Relaxed crystal structures

CeIn4 (Imma), relaxed in PBE:
{"group": "Imma", "cell": {"a": 4.904, "b": 6.824, "c": 15.767}, "sites": [["Ce", "4e", 0, 0.25, 0.1066], ["In", "4e", 0, 0.25, 0.8949], ["In", "4b", 0, 0, 0.5], ["In", "8h", 0, 0.9874, 0.3025]]}
